Relaxed structures from a DFT study of Si on As's site at the As core of the 90° Shockley partial in GaAs (F-43m)

They can include metastable forms and reference structures, such as a clean host or a free molecule. Learned potentials proposed many of the starting structures, and made any amorphous part.

The defect in the dipole's cell (As287Ga288Si, net moment 1 μB), relaxed in r2SCAN:
576
Lattice="19.6274 -19.6999 0.0151 21.968 19.6999 -0.0305 0 0 16.0337" pbc="T T T"
Ga 22.72 -15.991 0.01
As 15.679 -13.531 0.01
As 22.622 -13.536 0.007
Ga 17.998 -12.709 0.011
As 10.98 -10.254 0.021
As 17.968 -10.248 0.008
Ga 20.288 -9.432 0.006
As 20.324 -6.974 0.006
As 27.205 -6.986 -0.002
Ga 22.642 -6.15 0.002
Ga 29.51 -6.189 0.014
Ga 8.597 -6.121 0.016
Ga 15.702 -6.141 0.001
As 8.505 -3.66 0.017
As 15.828 -3.684 -0.003
As 22.764 -3.691 0
As 29.568 -3.735 0.002
Ga 3.809 -2.868 0.013
Ga 18.19 -2.869 0.001
As 18.529 -0.424 0
Ga 1.107 0.419 0.016
As 35.446 2.824 0.002
As 21.146 2.871 -0.006
As 14.356 3.001 -0.007
Ga 23.482 3.704 -0.011
Ga 37.751 3.71 -0.012
Ga 16.644 3.752 -0.002
As 30.601 6.104 0.028
As 16.711 6.186 0.005
As 23.586 6.161 -0.004
Ga 19.007 6.991 -0.003
Ga 25.918 6.971 -0.002
Ga 32.938 6.954 -0.004
As 12.134 9.412 -0.013
As 19.024 9.437 0.002
As 25.949 9.435 -0.003
Ga 14.431 10.208 0.027
Ga 21.322 10.264 -0.007
Ga 28.275 10.258 0.009
As 21.28 12.719 -0.01
As 28.247 12.725 -0.007
Ga 16.685 13.466 -0.009
Ga 23.583 13.542 -0.013
As 23.473 15.998 -0.022
Ga 18.845 16.797 -0.019
As 3.455 -0.415 0.07
Ga 7.9 0.414 0.064
Ga 30.594 3.615 0.068
As 14.403 12.643 0.068
Ga 31.886 -3.01 0.202
Ga 13.894 0.618 0.257
As 32.448 -0.619 0.708
Ga 11.633 0.614 1.316
As 34.734 -0.616 1.745
Ga 12.176 -6.056 1.945
As 12.237 -3.571 1.857
As 28.79 -0.474 1.932
Ga 24.327 0.423 1.927
As 10.968 2.934 1.898
Ga 8.703 7.015 1.947
As 16.982 -16.816 2.011
Ga 19.284 -15.983 2.015
As 19.169 -13.531 2.012
As 26.044 -13.502 1.989
Ga 14.468 -12.746 2.015
Ga 21.473 -12.711 2.009
As 14.465 -10.262 2.009
As 21.439 -10.257 2.007
As 28.307 -10.255 1.989
Ga 30.617 -9.502 2.001
Ga 9.816 -9.394 2.028
Ga 16.799 -9.434 2.014
Ga 23.741 -9.43 2.006
As 30.607 -7.078 2.005
As 16.84 -6.965 2.019
As 23.771 -6.979 2.004
As 9.828 -6.9 2.016
Ga 19.177 -6.153 2.012
Ga 26.077 -6.17 1.999
As 5.023 -3.671 2.025
As 19.305 -3.692 2.017
As 26.17 -3.715 1.994
Ga 35.106 -3.035 2.008
Ga 21.644 -2.859 2.001
Ga 28.479 -2.931 2.005
Ga 14.678 -2.816 1.981
As 21.969 -0.41 1.984
Ga 17.494 0.42 2.026
Ga 39.277 0.431 1.973
As 4.236 2.875 1.999
As 17.718 2.873 2.003
As 24.641 2.87 1.985
Ga 34.151 3.567 2.004
Ga 20.026 3.7 2.001
Ga 27.02 3.661 1.987
Ga 6.489 3.76 1.961
Ga 13.213 3.823 1.973
As 27.091 6.134 1.997
As 34.1 6.071 1.993
As 13.27 6.239 2.003
As 20.131 6.154 2.002
Ga 29.439 6.941 2.037
Ga 15.577 6.986 2.011
Ga 22.441 6.985 2
As 15.582 9.419 2.027
As 22.474 9.444 2
As 29.462 9.431 2.013
Ga 17.872 10.241 2.008
Ga 24.789 10.268 2
As 17.831 12.687 2.007
As 24.761 12.73 1.995
Ga 20.116 13.523 1.997
Ga 27.078 13.566 2
As 20.005 15.976 1.985
Ga 22.284 16.814 1.981
As 21.968 19.273 1.985
Ga 32.892 -6.297 2.115
Ga 7.343 -2.8 2.062
As 15.195 -0.401 2.062
Ga 4.641 0.429 2.062
As 31.707 2.767 2.128
As 32.853 -3.869 2.236
As 7.028 -0.344 2.201
Ga 31.043 0.382 2.438
As 11.756 -0.364 3.651
Ga 11.179 -2.758 3.915
As 38.08 -0.43 3.917
Ga 27.652 0.399 3.893
Ga 35.691 0.411 3.879
Ga 9.858 3.808 3.929
As 9.846 6.237 3.944
As 20.438 -16.822 4.018
Ga 22.727 -15.989 4.019
As 15.675 -13.543 4.014
As 22.617 -13.54 4.014
Ga 17.996 -12.717 4.014
Ga 24.907 -12.717 4.008
As 10.981 -10.264 4.026
As 17.97 -10.258 4.013
As 24.865 -10.272 4.008
Ga 27.161 -9.474 3.998
Ga 13.303 -9.391 4.005
Ga 20.289 -9.439 4.011
As 20.328 -6.982 4.01
As 27.16 -7.042 4.005
As 13.323 -6.9 3.984
Ga 29.47 -6.331 4.01
Ga 22.642 -6.152 4.006
Ga 15.68 -6.112 4.02
Ga 8.671 -6.01 4.026
As 29.46 -3.917 3.999
As 36.236 -3.769 4.033
As 22.762 -3.697 4.002
As 15.776 -3.644 4.03
As 8.695 -3.499 4.029
Ga 3.784 -2.881 4.019
Ga 18.16 -2.851 4.017
Ga 25.08 -2.876 3.996
As 3.449 -0.424 4.018
As 25.347 -0.422 3.97
Ga 1.127 0.424 3.997
Ga 20.869 0.422 4.017
As 28.153 2.825 4.02
As 14.289 2.877 3.96
As 21.157 2.872 4.002
As 35.415 2.856 3.994
As 7.574 2.997 3.988
Ga 16.587 3.689 4.003
Ga 23.493 3.701 3.993
Ga 37.75 3.698 3.978
As 16.684 6.141 4.013
As 23.599 6.163 3.999
Ga 32.94 6.94 4.006
Ga 12.138 7.022 4.004
Ga 18.985 6.963 4.006
Ga 25.931 6.982 3.999
As 12.129 9.446 4.01
As 19.013 9.414 4.007
As 25.971 9.454 4
Ga 14.44 10.198 4.039
Ga 21.311 10.25 4.005
Ga 28.301 10.299 4.008
As 21.272 12.705 4.001
As 28.305 12.784 3.998
Ga 16.688 13.482 4.02
Ga 23.573 13.53 3.996
As 23.456 15.986 3.988
Ga 18.849 16.817 3.982
As 18.514 -0.406 4.069
Ga 14.058 0.41 4.052
Ga 30.576 3.604 4.127
As 30.597 6.094 4.069
As 14.421 12.625 4.08
Ga 31.671 -3.043 4.243
Ga 8.059 0.61 4.275
As 31.153 -0.638 4.768
Ga 10.315 0.607 5.338
As 28.85 -0.623 5.759
As 34.776 -0.481 5.928
Ga 39.248 0.42 5.93
As 10.943 2.927 5.91
As 16.958 -16.824 6.017
Ga 19.268 -15.994 6.02
As 19.159 -13.539 6.022
As 26.044 -13.501 6.025
Ga 14.505 -12.704 6.019
Ga 21.466 -12.72 6.02
As 21.431 -10.265 6.018
As 28.309 -10.257 6.003
As 14.483 -10.235 6.006
Ga 30.611 -9.479 6.031
Ga 9.817 -9.397 6.029
Ga 16.814 -9.424 6.015
Ga 23.733 -9.441 6.011
As 30.604 -7.052 6.039
As 16.853 -6.963 6.01
As 23.756 -6.992 6.013
As 9.827 -6.904 6.028
Ga 19.187 -6.152 6.013
Ga 26.062 -6.201 6.012
Ga 12.173 -6.057 6.008
As 26.129 -3.756 6.011
As 5 -3.7 6.015
As 19.315 -3.696 6.008
As 12.227 -3.567 6.004
Ga 28.431 -3.028 5.989
Ga 21.653 -2.864 6.008
Ga 35.075 -2.945 6.019
Ga 7.309 -2.821 6.014
As 21.982 -0.417 6.014
Ga 4.476 0.426 6.048
Ga 24.307 0.435 5.996
As 4.233 2.883 6.011
As 17.699 2.866 6.011
As 24.624 2.88 6.006
Ga 13.234 3.722 5.971
Ga 20.02 3.689 6.004
Ga 26.986 3.691 6.002
Ga 34.233 3.684 6.037
Ga 6.497 3.762 6.018
As 20.126 6.147 6.009
As 34.153 6.15 6.01
As 13.258 6.167 5.992
As 27.081 6.155 6.012
Ga 8.708 7.008 5.965
Ga 15.557 6.963 6.018
Ga 22.439 6.975 6.004
Ga 29.424 6.971 6.045
As 15.575 9.402 6.04
As 22.471 9.434 6.006
As 29.456 9.45 6.019
Ga 17.87 10.222 6.012
Ga 24.787 10.254 6.004
As 17.839 12.666 6.011
As 24.753 12.715 5.999
Ga 20.116 13.528 6.003
Ga 27.068 13.544 5.997
As 20.005 15.986 5.991
Ga 22.286 16.824 5.99
As 21.977 19.285 5.965
Ga 32.899 -6.284 6.095
Ga 14.639 -2.787 6.056
As 6.765 -0.406 6.097
Ga 17.329 0.423 6.069
As 31.907 2.819 6.148
As 32.862 -3.852 6.18
As 14.932 -0.336 6.196
Ga 32.545 0.431 6.474
As 10.193 -0.392 7.656
Ga 10.821 -2.785 7.916
As 25.505 -0.422 7.936
Ga 27.909 0.405 7.912
Ga 35.923 0.388 7.888
Ga 9.872 3.777 7.929
As 20.431 -16.824 8.026
Ga 22.72 -15.991 8.027
As 15.678 -13.531 8.027
As 22.622 -13.536 8.024
Ga 17.997 -12.709 8.028
Ga 24.904 -12.676 8.017
As 10.981 -10.252 8.037
As 17.968 -10.248 8.025
As 24.879 -10.234 8.017
Ga 13.313 -9.417 8.015
Ga 20.288 -9.432 8.022
Ga 27.183 -9.433 8.007
As 20.324 -6.974 8.022
As 27.203 -6.988 8.017
As 13.353 -6.942 7.991
Ga 22.642 -6.151 8.019
Ga 29.508 -6.194 8.037
Ga 8.597 -6.121 8.033
Ga 15.702 -6.141 8.018
As 36.223 -3.794 8.008
As 8.505 -3.66 8.034
As 15.828 -3.684 8.013
As 22.764 -3.692 8.017
As 29.564 -3.741 8.034
Ga 3.81 -2.868 8.03
Ga 18.19 -2.869 8.018
Ga 25.087 -2.863 8.012
As 18.528 -0.424 8.017
As 38.225 -0.437 7.966
Ga 1.107 0.419 8.034
Ga 20.854 0.423 8
As 28.193 2.85 7.982
As 35.441 2.826 8.024
As 7.627 2.886 8
As 21.146 2.871 8.012
As 14.356 3.001 8.009
Ga 23.481 3.705 8.01
Ga 37.75 3.709 8.005
Ga 16.644 3.752 8.015
As 30.602 6.108 8.042
As 9.84 6.208 7.964
As 16.711 6.186 8.022
As 23.586 6.161 8.014
Ga 12.139 6.984 7.994
Ga 19.007 6.991 8.015
Ga 25.918 6.971 8.018
Ga 32.938 6.957 8.017
As 12.133 9.411 8.005
As 19.024 9.437 8.02
As 25.95 9.435 8.015
Ga 14.43 10.209 8.043
Ga 21.322 10.264 8.011
Ga 28.275 10.258 8.026
As 21.281 12.719 8.008
As 28.247 12.725 8.01
Ga 16.685 13.465 8.008
Ga 23.584 13.541 8.004
As 23.474 15.998 7.995
Ga 18.844 16.798 7.998
As 3.455 -0.415 8.087
Ga 7.901 0.414 8.081
Ga 30.596 3.621 8.103
As 14.401 12.645 8.088
Ga 31.875 -3.002 8.247
Ga 13.894 0.619 8.274
As 32.406 -0.606 8.763
Ga 11.633 0.615 9.334
As 34.714 -0.62 9.758
As 12.238 -3.57 9.874
Ga 24.329 0.423 9.949
As 10.968 2.934 9.915
As 16.98 -16.816 10.028
Ga 19.282 -15.984 10.032
As 19.168 -13.532 10.029
As 26.044 -13.503 10.006
Ga 14.468 -12.743 10.033
Ga 21.472 -12.712 10.026
As 14.467 -10.259 10.026
As 21.438 -10.258 10.023
As 28.306 -10.257 10.007
Ga 30.616 -9.503 10.018
Ga 9.817 -9.392 10.046
Ga 16.8 -9.432 10.031
Ga 23.74 -9.43 10.024
As 30.605 -7.081 10.026
As 16.84 -6.964 10.036
As 23.769 -6.98 10.022
As 9.828 -6.899 10.033
Ga 19.178 -6.152 10.028
Ga 26.075 -6.171 10.019
Ga 12.177 -6.055 9.962
As 5.023 -3.672 10.042
As 19.305 -3.692 10.033
As 26.17 -3.717 10.015
Ga 35.086 -3.042 10.027
Ga 21.644 -2.859 10.018
Ga 28.477 -2.927 10.042
Ga 14.679 -2.816 9.997
As 28.822 -0.479 9.963
As 21.97 -0.411 9.998
Ga 17.494 0.42 10.043
Ga 39.271 0.43 9.989
As 4.236 2.874 10.016
As 17.718 2.873 10.02
As 24.644 2.87 10.003
Ga 34.137 3.574 10.026
Ga 20.026 3.7 10.019
Ga 27.025 3.66 10.018
Ga 6.488 3.76 9.978
Ga 13.213 3.823 9.99
As 27.093 6.134 10.016
As 34.103 6.077 10.011
As 13.27 6.239 10.02
As 20.131 6.154 10.019
Ga 8.702 7.015 9.964
Ga 15.576 6.986 10.027
Ga 22.441 6.985 10.019
As 15.581 9.42 10.043
As 22.474 9.444 10.017
As 29.463 9.431 10.029
Ga 17.871 10.242 10.025
Ga 24.789 10.268 10.017
As 17.83 12.688 10.024
As 24.761 12.73 10.012
Ga 20.114 13.524 10.013
Ga 27.078 13.566 10.017
As 20.004 15.977 10.002
Ga 22.283 16.815 9.997
As 21.964 19.273 9.999
Ga 32.887 -6.287 10.133
Ga 7.343 -2.8 10.079
As 15.195 -0.401 10.079
Ga 4.641 0.428 10.079
As 31.713 2.772 10.139
Ga 29.441 6.941 10.056
As 7.028 -0.345 10.218
As 32.836 -3.867 10.277
Ga 31.076 0.384 10.59
As 11.757 -0.364 11.668
Ga 11.18 -2.758 11.932
As 38.075 -0.43 11.93
Ga 27.662 0.378 11.923
Ga 35.681 0.406 11.9
Ga 9.857 3.808 11.946
As 20.437 -16.823 12.034
Ga 22.725 -15.99 12.036
As 15.674 -13.543 12.031
As 22.615 -13.542 12.031
Ga 17.995 -12.718 12.031
Ga 24.906 -12.718 12.024
As 10.982 -10.261 12.043
As 17.97 -10.259 12.03
As 24.863 -10.275 12.025
Ga 27.158 -9.476 12.015
Ga 13.304 -9.388 12.022
Ga 20.289 -9.44 12.028
As 20.327 -6.982 12.027
As 27.157 -7.047 12.022
As 13.324 -6.898 12.001
Ga 29.464 -6.325 12.028
Ga 22.641 -6.153 12.024
Ga 15.68 -6.111 12.037
Ga 8.672 -6.01 12.043
As 29.477 -3.923 12.018
As 36.231 -3.766 12.049
As 22.76 -3.698 12.019
As 15.777 -3.643 12.047
As 8.695 -3.499 12.047
Ga 3.784 -2.881 12.035
Ga 18.161 -2.85 12.033
Ga 25.077 -2.876 12.015
As 3.447 -0.424 12.034
As 25.349 -0.425 11.984
Ga 1.125 0.423 12.012
Ga 20.871 0.421 12.034
As 28.166 2.814 12.038
As 14.289 2.877 11.977
As 21.158 2.872 12.018
As 35.41 2.854 12.01
As 7.573 2.997 12.005
Ga 16.587 3.69 12.019
Ga 23.495 3.699 12.011
Ga 37.744 3.696 11.994
As 16.683 6.142 12.029
As 9.846 6.236 11.961
As 23.6 6.162 12.016
Ga 32.94 6.944 12.024
Ga 12.138 7.022 12.021
Ga 18.985 6.963 12.022
Ga 25.932 6.983 12.017
As 12.128 9.446 12.027
As 19.012 9.414 12.024
As 25.971 9.455 12.017
Ga 21.31 10.25 12.021
Ga 28.302 10.297 12.025
As 21.271 12.706 12.017
As 28.305 12.784 12.015
Ga 16.683 13.486 12.036
Ga 23.572 13.53 12.013
As 23.455 15.986 12.004
Ga 18.844 16.818 11.997
As 18.516 -0.406 12.086
Ga 14.058 0.41 12.069
Ga 30.596 3.605 12.15
As 30.599 6.097 12.086
Ga 14.439 10.2 12.055
As 14.419 12.625 12.095
Ga 31.658 -2.937 12.263
Ga 8.059 0.61 12.292
Si 31.128 -0.637 12.807
Ga 10.315 0.607 13.355
As 28.885 -0.62 13.777
Ga 39.246 0.418 13.944
As 10.943 2.927 13.927
As 16.956 -16.825 14.032
Ga 19.266 -15.995 14.036
As 19.158 -13.54 14.038
As 26.043 -13.501 14.041
Ga 14.506 -12.7 14.035
Ga 21.465 -12.721 14.037
As 21.43 -10.266 14.035
As 28.309 -10.257 14.019
As 14.485 -10.232 14.023
Ga 30.61 -9.477 14.048
Ga 9.817 -9.397 14.046
Ga 16.815 -9.422 14.032
Ga 23.731 -9.441 14.027
As 16.854 -6.962 14.027
As 23.755 -6.994 14.03
As 9.827 -6.904 14.045
Ga 19.188 -6.151 14.03
Ga 26.06 -6.199 14.027
Ga 12.173 -6.057 14.025
As 26.131 -3.757 14.027
As 4.999 -3.7 14.031
As 19.315 -3.695 14.026
As 12.227 -3.566 14.021
Ga 28.428 -3.01 13.988
Ga 21.653 -2.864 14.025
Ga 35.066 -2.937 14.035
Ga 7.308 -2.821 14.031
As 34.779 -0.476 13.957
As 21.983 -0.417 14.031
Ga 24.31 0.432 14.011
As 4.232 2.883 14.027
As 17.699 2.867 14.028
As 24.628 2.878 14.022
Ga 13.234 3.722 13.989
Ga 20.02 3.689 14.02
Ga 26.992 3.688 14.01
Ga 6.497 3.762 14.035
As 20.126 6.147 14.025
As 13.258 6.167 14.009
As 27.082 6.154 14.027
As 34.157 6.153 14.026
Ga 8.707 7.007 13.982
Ga 15.557 6.963 14.035
Ga 22.439 6.975 14.02
As 22.471 9.434 14.023
As 29.457 9.449 14.038
Ga 17.869 10.223 14.028
Ga 24.787 10.254 14.021
As 17.837 12.668 14.027
As 24.752 12.715 14.015
Ga 20.114 13.529 14.019
Ga 27.067 13.543 14.013
As 20.003 15.987 14.005
Ga 22.284 16.824 14.006
As 21.976 19.284 13.981
As 30.605 -7.052 14.053
Ga 32.9 -6.28 14.11
Ga 14.64 -2.787 14.073
As 6.764 -0.406 14.113
Ga 4.475 0.426 14.065
Ga 17.33 0.423 14.085
Ga 34.229 3.687 14.053
Ga 29.425 6.97 14.061
As 15.574 9.403 14.055
As 32.857 -3.858 14.169
As 14.933 -0.336 14.213
As 31.921 2.815 14.168
Ga 32.5 0.387 14.426
As 10.192 -0.392 15.673
Ga 10.82 -2.785 15.933
Ga 27.907 0.393 15.872
Ga 35.936 0.388 15.899
Ga 9.872 3.777 15.946
As 20.43 -16.824 16.042
Ga 24.904 -12.675 16.033
As 24.879 -10.234 16.033
Ga 13.312 -9.417 16.031
Ga 27.184 -9.432 16.023
As 13.353 -6.942 16.008
As 36.225 -3.794 16.019
Ga 25.086 -2.861 16.022
As 25.503 -0.42 15.958
As 38.234 -0.438 15.987
Ga 20.855 0.422 16.016
As 28.191 2.842 15.993
As 7.626 2.886 16.017
As 9.84 6.208 15.981
Ga 12.139 6.984 16.011
